Relaxed structures from a DFT study of Ga on Al's site at the 1/2⟨110⟩ edge dislocation in Al (Fm-3m)

They can include metastable forms and reference structures, such as a clean host or a free molecule. Learned potentials proposed many of the starting structures, and made any amorphous part.

The defect in the dipole's cell (Al743Ga), relaxed in PBEsol with the first 506 atoms held:
744
Lattice="44.2214 0 0 0.0733 27.8419 2.4589 0 0 9.8355" pbc="T T T"
Al 5.705 1.381 0.748
Al 17.616 1.38 0.744
Al 8.663 1.494 0.717
Al 11.652 1.538 0.703
Al 14.649 1.497 0.713
Al 44.054 1.094 0.795
Al 2.763 1.239 0.775
Al 20.571 1.227 0.774
Al 29.549 7.71 0.784
Al 32.38 7.662 0.786
Al 35.214 7.672 0.785
Al 38.047 7.735 0.78
Al 26.724 7.805 0.781
Al 40.875 7.838 0.775
Al 23.913 7.932 0.781
Al 43.688 7.966 0.775
Al 2.254 8.104 0.787
Al 21.132 8.079 0.795
Al 18.395 8.247 0.841
Al 4.997 8.258 0.827
Al 7.69 8.405 0.917
Al 15.707 8.394 0.939
Al 10.361 8.413 1.019
Al 13.035 8.398 1.031
Al 7.086 3.719 1.524
Al 16.238 3.718 1.517
Al 10.112 3.793 1.476
Al 13.195 3.79 1.47
Al 39.597 3.172 1.621
Al 25.085 3.265 1.61
Al 42.499 3.298 1.605
Al 1.188 3.435 1.587
Al 22.164 3.411 1.589
Al 4.118 3.578 1.564
Al 19.221 3.568 1.561
Al 30.992 10.008 1.591
Al 33.796 9.988 1.591
Al 36.602 10.023 1.591
Al 28.193 10.083 1.593
Al 39.405 10.11 1.591
Al 25.406 10.202 1.598
Al 42.198 10.234 1.595
Al 0.751 10.38 1.605
Al 22.637 10.352 1.61
Al 3.505 10.539 1.625
Al 19.889 10.521 1.634
Al 0.529 17.454 1.637
Al 3.306 17.599 1.646
Al 20.097 17.596 1.641
Al 6.101 17.719 1.649
Al 17.312 17.719 1.646
Al 8.904 17.8 1.65
Al 11.71 17.828 1.65
Al 14.514 17.8 1.649
Al 6.241 10.697 1.658
Al 17.155 10.689 1.668
Al 8.977 10.79 1.696
Al 11.7 10.8 1.716
Al 14.421 10.78 1.704
Al 11.655 6.036 2.095
Al 8.524 6.027 2.199
Al 14.783 6.018 2.173
Al 5.454 5.922 2.335
Al 17.883 5.912 2.322
Al 32.364 5.342 2.441
Al 29.497 5.393 2.436
Al 35.23 5.352 2.439
Al 38.097 5.42 2.431
Al 26.625 5.492 2.425
Al 40.967 5.527 2.42
Al 23.745 5.62 2.411
Al 43.842 5.652 2.407
Al 2.512 5.784 2.388
Al 20.845 5.761 2.386
Al 40.745 12.508 2.413
Al 24.095 12.63 2.425
Al 43.51 12.657 2.426
Al 2.047 12.819 2.445
Al 21.346 12.799 2.448
Al 1.468 26.739 2.443
Al 22.008 26.727 2.445
Al 4.394 26.88 2.424
Al 19.069 26.879 2.423
Al 7.321 27.003 2.404
Al 16.133 27.007 2.401
Al 4.802 12.976 2.467
Al 18.598 12.964 2.473
Al 7.563 13.094 2.491
Al 10.326 13.146 2.512
Al 13.083 13.143 2.515
Al 15.841 13.085 2.497
Al 1.818 19.867 2.466
Al 4.633 19.992 2.464
Al 18.784 19.995 2.46
Al 7.463 20.091 2.46
Al 10.297 20.148 2.455
Al 13.13 20.15 2.454
Al 15.961 20.096 2.456
Al 42.76 26.595 2.463
Al 22.045 1.147 3.245
Al 1.297 1.166 3.244
Al 4.233 1.311 3.221
Al 19.095 1.305 3.219
Al 7.181 1.444 3.191
Al 16.135 1.446 3.186
Al 10.153 1.526 3.166
Al 13.155 1.528 3.164
Al 30.964 7.679 3.245
Al 33.797 7.66 3.245
Al 36.631 7.697 3.241
Al 28.135 7.753 3.241
Al 39.463 7.782 3.236
Al 25.316 7.866 3.239
Al 42.284 7.9 3.233
Al 0.865 8.034 3.237
Al 22.517 8.003 3.244
Al 42.077 14.936 3.246
Al 42.591 1.023 3.263
Al 3.632 8.179 3.261
Al 19.757 8.16 3.271
Al 6.349 8.34 3.325
Al 17.047 8.333 3.343
Al 0.611 15.098 3.266
Al 22.78 15.08 3.26
Al 20.027 15.244 3.281
Al 3.373 15.255 3.282
Al 6.145 15.385 3.292
Al 17.263 15.379 3.293
Al 8.927 15.467 3.3
Al 11.709 15.494 3.305
Al 14.488 15.464 3.302
Al 0.233 22.114 3.297
Al 3.112 22.243 3.283
Al 20.329 22.245 3.282
Al 5.983 22.359 3.272
Al 8.851 22.444 3.263
Al 14.583 22.448 3.261
Al 17.453 22.364 3.269
Al 11.717 22.477 3.258
Al 9.027 8.428 3.433
Al 11.697 8.394 3.499
Al 14.37 8.41 3.452
Al 11.652 3.796 3.923
Al 2.65 3.506 4.036
Al 20.697 3.488 4.035
Al 17.735 3.647 4
Al 5.596 3.651 4.005
Al 8.59 3.769 3.958
Al 14.726 3.768 3.95
Al 32.394 9.991 4.05
Al 35.199 9.999 4.049
Al 38.005 10.061 4.05
Al 41.047 3.233 4.072
Al 23.627 3.337 4.059
Al 43.952 3.366 4.055
Al 29.592 10.04 4.051
Al 26.798 10.138 4.054
Al 40.803 10.168 4.051
Al 24.019 10.274 4.062
Al 43.587 10.305 4.057
Al 21.261 10.434 4.079
Al 2.13 10.458 4.072
Al 4.874 10.62 4.099
Al 18.521 10.609 4.109
Al 15.787 10.747 4.146
Al 7.609 10.757 4.136
Al 43.371 17.377 4.088
Al 1.915 17.529 4.102
Al 21.483 17.522 4.095
Al 4.702 17.663 4.107
Al 18.706 17.662 4.103
Al 7.502 17.765 4.108
Al 10.307 17.821 4.109
Al 13.113 17.821 4.108
Al 15.914 17.766 4.107
Al 1.567 24.467 4.101
Al 4.472 24.598 4.084
Al 18.979 24.6 4.082
Al 7.372 24.71 4.068
Al 16.072 24.715 4.065
Al 10.271 24.779 4.057
Al 13.17 24.782 4.056
Al 10.341 10.801 4.169
Al 13.059 10.794 4.173
Al 10.096 6.039 4.586
Al 13.213 6.032 4.57
Al 6.968 5.985 4.738
Al 16.353 5.978 4.715
Al 19.376 5.836 4.822
Al 3.973 5.853 4.828
Al 11.724 27.094 4.846
Al 33.797 5.339 4.899
Al 28.062 5.438 4.89
Al 30.931 5.361 4.898
Al 36.663 5.38 4.894
Al 39.532 5.47 4.885
Al 25.187 5.554 4.878
Al 42.403 5.588 4.873
Al 1.063 5.718 4.858
Al 22.299 5.689 4.859
Al 39.358 12.445 4.867
Al 25.473 12.552 4.875
Al 42.129 12.58 4.878
Al 0.669 12.738 4.894
Al 22.72 12.714 4.894
Al 3.424 12.899 4.914
Al 19.973 12.884 4.919
Al 6.181 13.042 4.938
Al 17.221 13.032 4.944
Al 0.419 19.799 4.922
Al 3.223 19.931 4.925
Al 20.191 19.933 4.919
Al 6.047 20.046 4.921
Al 17.374 20.05 4.917
Al 8.88 20.126 4.916
Al 14.546 20.129 4.914
Al 11.713 20.156 4.913
Al 44.226 26.667 4.911
Al 2.931 26.811 4.892
Al 20.538 26.804 4.893
Al 5.857 26.946 4.872
Al 17.601 26.947 4.871
Al 8.787 27.05 4.854
Al 14.664 27.054 4.852
Al 8.945 13.128 4.961
Al 14.462 13.121 4.967
Al 11.705 13.151 4.976
Al 8.663 1.494 5.635
Al 11.652 1.538 5.621
Al 14.649 1.497 5.631
Al 44.054 1.094 5.713
Al 2.763 1.239 5.692
Al 20.571 1.227 5.692
Al 5.705 1.381 5.666
Al 17.616 1.38 5.662
Al 29.549 7.71 5.702
Al 32.38 7.662 5.704
Al 35.214 7.672 5.702
Al 38.047 7.735 5.698
Al 26.724 7.805 5.698
Al 40.875 7.838 5.693
Al 23.913 7.932 5.698
Al 43.688 7.966 5.693
Al 2.254 8.104 5.704
Al 21.132 8.079 5.712
Al 4.997 8.258 5.745
Al 43.454 15.017 5.716
Al 1.99 15.178 5.734
Al 21.405 15.164 5.73
Al 4.758 15.325 5.746
Al 18.647 15.317 5.747
Al 1.674 22.179 5.749
Al 4.548 22.304 5.736
Al 18.89 22.308 5.734
Al 7.418 22.407 5.726
Al 16.018 22.412 5.723
Al 10.284 22.468 5.719
Al 13.15 22.47 5.718
Al 18.395 8.247 5.759
Al 7.69 8.405 5.835
Al 7.536 15.433 5.756
Al 15.876 15.428 5.757
Al 10.318 15.488 5.762
Al 13.099 15.486 5.763
Al 10.361 8.413 5.937
Al 13.035 8.397 5.948
Al 15.707 8.394 5.856
Al 7.086 3.719 6.442
Al 16.238 3.718 6.435
Al 10.112 3.792 6.393
Al 13.195 3.789 6.388
Al 39.597 3.172 6.539
Al 25.085 3.265 6.528
Al 42.499 3.298 6.522
Al 1.188 3.435 6.505
Al 22.164 3.411 6.507
Al 4.118 3.578 6.481
Al 19.221 3.568 6.479
Al 30.992 10.008 6.509
Al 33.796 9.988 6.508
Al 36.602 10.023 6.508
Al 28.193 10.083 6.511
Al 39.405 10.11 6.509
Al 25.406 10.202 6.516
Al 42.198 10.234 6.512
Al 0.751 10.38 6.522
Al 22.637 10.352 6.528
Al 3.505 10.539 6.543
Al 20.435 24.532 6.55
Al 5.922 24.658 6.534
Al 17.525 24.662 6.532
Al 8.822 24.752 6.52
Al 11.72 24.79 6.514
Al 14.621 24.756 6.518
Al 19.889 10.521 6.552
Al 6.241 10.697 6.576
Al 17.155 10.689 6.586
Al 8.977 10.79 6.614
Al 11.7 10.8 6.634
Al 14.421 10.78 6.622
Al 0.529 17.454 6.555
Al 3.306 17.599 6.564
Al 20.097 17.596 6.559
Al 6.101 17.719 6.567
Al 17.312 17.719 6.564
Al 8.904 17.8 6.567
Al 11.71 17.828 6.567
Al 14.514 17.8 6.566
Al 0.112 24.398 6.568
Al 3.02 24.534 6.551
Al 11.655 6.036 7.013
Al 8.525 6.027 7.116
Al 14.782 6.018 7.09
Al 17.883 5.912 7.24
Al 38.097 5.42 7.349
Al 26.625 5.492 7.343
Al 40.967 5.527 7.338
Al 23.745 5.62 7.328
Al 43.842 5.652 7.325
Al 2.512 5.784 7.306
Al 20.845 5.761 7.304
Al 5.454 5.922 7.253
Al 40.745 12.508 7.331
Al 24.095 12.63 7.343
Al 43.51 12.657 7.344
Al 4.394 26.88 7.342
Al 19.069 26.879 7.341
Al 7.321 27.003 7.321
Al 16.133 27.007 7.319
Al 10.255 27.081 7.307
Al 13.195 27.084 7.307
Al 32.364 5.342 7.358
Al 29.497 5.393 7.354
Al 35.23 5.352 7.356
Al 2.047 12.819 7.362
Al 21.346 12.799 7.365
Al 4.802 12.976 7.385
Al 18.598 12.964 7.391
Al 7.563 13.094 7.408
Al 10.326 13.146 7.43
Al 13.083 13.143 7.433
Al 15.841 13.085 7.415
Al 1.818 19.867 7.383
Al 4.633 19.992 7.382
Al 18.784 19.995 7.377
Al 7.463 20.091 7.377
Al 10.297 20.148 7.373
Al 13.13 20.15 7.372
Al 15.961 20.096 7.374
Al 42.76 26.595 7.38
Al 1.468 26.739 7.361
Al 22.008 26.727 7.363
Al 4.233 1.311 8.139
Al 19.095 1.305 8.136
Al 7.181 1.444 8.108
Al 16.135 1.446 8.104
Al 10.153 1.526 8.083
Al 13.154 1.528 8.081
Al 42.591 1.023 8.18
Al 22.045 1.147 8.163
Al 1.297 1.166 8.161
Al 30.964 7.68 8.162
Al 33.797 7.66 8.162
Al 36.631 7.697 8.159
Al 28.135 7.753 8.158
Al 39.463 7.782 8.153
Al 25.316 7.866 8.156
Al 42.284 7.9 8.15
Al 0.865 8.034 8.155
Al 22.518 8.003 8.161
Al 3.632 8.179 8.178
Al 19.757 8.159 8.188
Al 6.349 8.34 8.242
Al 42.077 14.936 8.164
Al 0.611 15.098 8.184
Al 22.78 15.08 8.178
Al 20.027 15.244 8.198
Al 3.373 15.255 8.199
Al 6.145 15.385 8.21
Al 17.263 15.379 8.211
Al 8.927 15.467 8.218
Al 11.709 15.494 8.223
Al 14.488 15.464 8.22
Al 0.233 22.114 8.215
Al 3.112 22.243 8.201
Al 20.329 22.245 8.2
Al 5.983 22.359 8.19
Al 8.851 22.444 8.18
Al 14.583 22.448 8.178
Al 17.453 22.364 8.187
Al 11.717 22.477 8.176
Al 17.047 8.334 8.26
Al 9.026 8.428 8.35
Al 11.697 8.394 8.416
Al 14.37 8.41 8.369
Al 11.652 3.796 8.841
Al 17.735 3.647 8.917
Al 5.597 3.651 8.922
Al 8.59 3.769 8.875
Al 14.726 3.768 8.867
Al 41.047 3.233 8.989
Al 23.627 3.337 8.976
Al 43.952 3.366 8.972
Al 2.649 3.506 8.953
Al 20.697 3.488 8.953
Al 29.592 10.04 8.968
Al 32.394 9.991 8.967
Al 35.199 9.999 8.967
Al 26.798 10.138 8.971
Al 38.005 10.061 8.967
Al 40.803 10.168 8.969
Al 24.019 10.274 8.979
Al 43.587 10.305 8.975
Al 21.261 10.434 8.996
Al 2.13 10.458 8.99
Al 4.874 10.62 9.017
Al 18.522 10.609 9.026
Al 43.371 17.377 9.005
Al 1.915 17.529 9.019
Al 21.483 17.522 9.012
Al 4.702 17.663 9.024
Al 18.706 17.662 9.021
Al 7.502 17.765 9.025
Al 10.307 17.821 9.026
Al 13.113 17.821 9.025
Al 15.914 17.766 9.024
Al 1.567 24.467 9.018
Al 4.472 24.598 9.001
Al 18.979 24.6 8.999
Al 7.372 24.71 8.985
Al 16.072 24.715 8.983
Al 10.271 24.779 8.975
Al 13.17 24.782 8.974
Al 15.787 10.747 9.063
Al 7.609 10.757 9.053
Al 10.341 10.801 9.086
Al 13.059 10.794 9.09
Al 10.095 6.039 9.503
Al 13.213 6.032 9.488
Al 16.352 5.978 9.631
Al 19.376 5.836 9.739
Al 3.973 5.853 9.745
Al 6.968 5.985 9.654
Al 33.797 5.339 9.816
Al 28.062 5.438 9.807
Al 30.931 5.361 9.815
Al 36.663 5.38 9.811
Al 39.532 5.47 9.802
Al 25.187 5.554 9.795
Al 42.403 5.588 9.79
Al 1.063 5.718 9.775
Al 22.299 5.689 9.777
Al 39.358 12.445 9.784
Al 25.473 12.552 9.792
Al 42.129 12.58 9.795
Al 0.669 12.738 9.811
Al 22.72 12.714 9.812
Al 3.424 12.899 9.832
Al 19.973 12.884 9.837
Al 0.419 19.799 9.839
Al 3.223 19.932 9.842
Al 20.191 19.933 9.836
Al 6.047 20.046 9.838
Al 17.374 20.05 9.834
Al 8.88 20.126 9.833
Al 14.546 20.129 9.831
Al 11.713 20.156 9.83
Al 44.226 26.667 9.828
Al 2.931 26.811 9.81
Al 20.538 26.804 9.81
Al 5.857 26.946 9.79
Al 17.601 26.948 9.788
Al 8.787 27.05 9.771
Al 11.724 27.094 9.764
Al 14.664 27.054 9.77
Al 6.181 13.042 9.855
Al 17.221 13.032 9.861
Al 8.945 13.128 9.878
Al 14.462 13.122 9.884
Al 11.705 13.151 9.893
Al 43.454 15.017 10.633
Al 21.405 15.164 10.648
Al 7.418 22.407 10.643
Al 16.018 22.412 10.64
Al 10.284 22.468 10.636
Al 13.15 22.47 10.635
Al 1.99 15.178 10.651
Al 4.758 15.325 10.664
Al 18.647 15.317 10.664
Al 7.536 15.433 10.673
Al 15.876 15.428 10.674
Al 10.318 15.488 10.68
Al 13.099 15.486 10.681
Al 1.674 22.179 10.666
Al 4.548 22.304 10.654
Al 18.89 22.308 10.651
Al 17.525 24.662 11.449
Al 8.822 24.751 11.437
Al 11.72 24.79 11.431
Al 14.621 24.756 11.435
Al 0.112 24.398 11.485
Al 3.02 24.534 11.468
Al 20.435 24.532 11.468
Al 5.922 24.658 11.452
Al 10.255 27.081 12.225
Al 13.195 27.084 12.224
Al 32.33 0.72 0.848
Al 35.268 0.738 0.846
Al 29.394 0.792 0.837
Al 38.202 0.828 0.832
Al 26.456 0.919 0.818
Al 41.129 0.953 0.813
Al 23.516 1.069 0.797
Al 31.077 17.032 1.535
Al 33.792 17.016 1.527
Al 30.9 3.05 1.638
Al 33.798 3.026 1.642
Al 27.996 3.138 1.627
Al 36.697 3.073 1.635
Al 36.52 17.03 1.552
Al 28.342 17.11 1.569
Al 39.256 17.138 1.589
Al 25.609 17.273 1.603
Al 41.994 17.298 1.618
Al 22.863 17.443 1.628
Al 32.453 19.442 2.216
Al 35.123 19.392 2.242
Al 29.783 19.409 2.293
Al 37.796 19.425 2.346
Al 32.405 12.325 2.394
Al 35.186 12.332 2.397
Al 29.626 12.376 2.4
Al 37.969 12.393 2.404
Al 26.855 12.482 2.41
Al 27.1 19.547 2.393
Al 40.497 19.579 2.423
Al 24.369 19.717 2.442
Al 43.249 19.728 2.456
Al 21.592 19.865 2.458
Al 30.885 26.299 2.523
Al 33.881 26.269 2.531
Al 36.869 26.335 2.516
Al 27.91 26.418 2.497
Al 39.823 26.454 2.487
Al 24.954 26.57 2.467
Al 31.039 14.684 3.19
Al 33.795 14.662 3.184
Al 36.557 14.693 3.201
Al 28.279 14.767 3.211
Al 39.321 14.789 3.224
Al 25.527 14.91 3.235
Al 30.863 0.746 3.301
Al 33.798 0.718 3.305
Al 36.736 0.777 3.299
Al 27.925 0.851 3.287
Al 39.666 0.888 3.282
Al 24.986 0.993 3.267
Al 26.141 21.961 3.34
Al 41.556 21.98 3.323
Al 23.215 22.108 3.3
Al 29.135 21.819 3.445
Al 38.587 21.847 3.396
Al 35.516 21.769 3.546
Ga 32.344 21.799 3.582
Al 32.436 17.016 3.983
Al 35.156 17.009 3.994
Al 29.709 17.055 4.01
Al 37.889 17.071 4.029
Al 26.976 17.186 4.046
Al 32.349 3.028 4.1
Al 35.247 3.04 4.098
Al 29.449 3.087 4.092
Al 38.147 3.118 4.087
Al 26.542 3.199 4.077
Al 40.624 17.216 4.064
Al 24.239 17.359 4.076
Al 39.937 24.185 4.146
Al 24.825 24.308 4.124
Al 42.875 24.328 4.119
Al 21.893 24.46 4.101
Al 30.799 24.021 4.198
Al 33.915 24 4.225
Al 36.962 24.063 4.193
Al 27.784 24.155 4.163
Al 31.12 19.402 4.697
Al 33.798 19.404 4.673
Al 36.463 19.382 4.753
Al 28.446 19.461 4.809
Al 39.143 19.497 4.85
Al 31.015 12.344 4.856
Al 33.795 12.321 4.853
Al 28.24 12.423 4.864
Al 36.577 12.355 4.859
Al 25.741 19.634 4.882
Al 41.868 19.656 4.903
Al 22.985 19.793 4.912
Al 26.429 26.494 4.941
Al 41.293 26.524 4.933
Al 23.48 26.649 4.914
Al 32.38 26.263 4.983
Al 35.38 26.293 4.984
Al 29.395 26.351 4.969
Al 38.35 26.391 4.961
Al 32.417 14.669 5.642
Al 35.175 14.671 5.65
Al 38.202 0.828 5.75
Al 26.455 0.919 5.736
Al 41.129 0.954 5.731
Al 23.516 1.07 5.715
Al 29.66 14.719 5.659
Al 37.939 14.732 5.672
Al 26.902 14.832 5.682
Al 40.699 14.859 5.694
Al 24.154 14.994 5.707
Al 21.77 22.178 5.749
Al 32.331 0.723 5.764
Al 35.268 0.738 5.763
Al 29.393 0.792 5.754
Al 27.638 21.885 5.848
Al 40.084 21.912 5.809
Al 24.672 22.036 5.774
Al 43.011 22.048 5.766
Al 37.057 21.794 5.931
Al 30.745 21.787 5.994
Al 33.921 21.768 6.061
Al 33.794 17.013 6.444
Al 27.996 3.138 6.544
Al 31.076 17.032 6.451
Al 36.522 17.026 6.47
Al 28.342 17.108 6.487
Al 39.257 17.137 6.507
Al 25.609 17.272 6.521
Al 41.995 17.297 6.537
Al 22.863 17.443 6.546
Al 30.899 3.05 6.556
Al 33.798 3.025 6.56
Al 36.697 3.073 6.553
Al 29.287 24.082 6.639
Al 38.455 24.118 6.627
Al 26.3 24.23 6.601
Al 41.41 24.256 6.589
Al 23.357 24.385 6.571
Al 32.351 24.007 6.677
Al 35.446 24.024 6.668
Al 32.455 19.427 7.122
Al 29.784 19.409 7.211
Al 35.128 19.384 7.162
Al 32.405 12.325 7.313
Al 35.186 12.331 7.314
Al 29.626 12.376 7.318
Al 37.968 12.393 7.321
Al 26.855 12.481 7.327
Al 37.799 19.422 7.264
Al 27.099 19.546 7.31
Al 40.498 19.579 7.341
Al 24.369 19.716 7.36
Al 43.249 19.729 7.374
Al 21.592 19.865 7.376
Al 30.884 26.301 7.437
Al 33.883 26.271 7.443
Al 36.868 26.335 7.433
Al 27.91 26.418 7.413
Al 39.823 26.454 7.405
Al 24.953 26.57 7.386
Al 31.039 14.686 8.108
Al 33.795 14.662 8.102
Al 36.556 14.693 8.12
Al 28.28 14.768 8.13
Al 39.32 14.789 8.142
Al 30.862 0.747 8.221
Al 33.799 0.719 8.226
Al 36.737 0.777 8.217
Al 27.924 0.851 8.205
Al 39.666 0.887 8.2
Al 24.987 0.992 8.185
Al 25.526 14.91 8.153
Al 41.555 21.981 8.241
Al 23.217 22.108 8.218
Al 38.586 21.846 8.316
Al 26.143 21.96 8.258
Al 29.182 21.824 8.374
Al 32.338 21.784 8.511
Al 35.483 21.774 8.462
Al 32.436 17.018 8.902
Al 35.155 17.011 8.913
Al 29.71 17.057 8.927
Al 37.889 17.071 8.948
Al 32.349 3.028 9.019
Al 35.247 3.041 9.016
Al 29.448 3.087 9.01
Al 38.147 3.118 9.005
Al 26.542 3.199 8.995
Al 26.976 17.185 8.964
Al 40.624 17.216 8.982
Al 24.239 17.359 8.994
Al 24.825 24.308 9.042
Al 42.875 24.328 9.036
Al 21.894 24.46 9.019
Al 30.807 24.036 9.118
Al 33.907 24.014 9.134
Al 36.955 24.061 9.107
Al 27.79 24.151 9.076
Al 39.937 24.185 9.065
Al 31.121 19.407 9.619
Al 33.789 19.415 9.587
Al 36.459 19.385 9.668
Al 28.446 19.463 9.723
Al 31.015 12.344 9.773
Al 33.795 12.322 9.771
Al 28.24 12.423 9.781
Al 36.578 12.355 9.777
Al 39.141 19.498 9.768
Al 25.742 19.635 9.8
Al 41.867 19.656 9.821
Al 22.986 19.793 9.83
Al 23.48 26.649 9.833
Al 32.381 26.277 9.901
Al 35.38 26.294 9.903
Al 29.394 26.353 9.888
Al 38.348 26.389 9.878
Al 26.431 26.491 9.858
Al 41.293 26.524 9.85
Al 29.66 14.72 10.577
Al 32.417 14.67 10.561
Al 35.174 14.672 10.568
Al 37.939 14.733 10.589
Al 26.902 14.833 10.6
Al 40.699 14.859 10.612
Al 24.153 14.994 10.625
Al 40.084 21.912 10.727
Al 24.672 22.036 10.693
Al 43.01 22.047 10.684
Al 21.77 22.178 10.666
Al 37.051 21.798 10.842
Al 27.634 21.885 10.755
Al 30.742 21.793 10.908
Al 33.933 21.781 10.961
Al 38.452 24.117 11.542
Al 26.302 24.23 11.516
Al 41.41 24.257 11.508
Al 23.356 24.385 11.488
Al 32.352 24.016 11.574
Al 35.441 24.027 11.592
Al 29.289 24.081 11.561
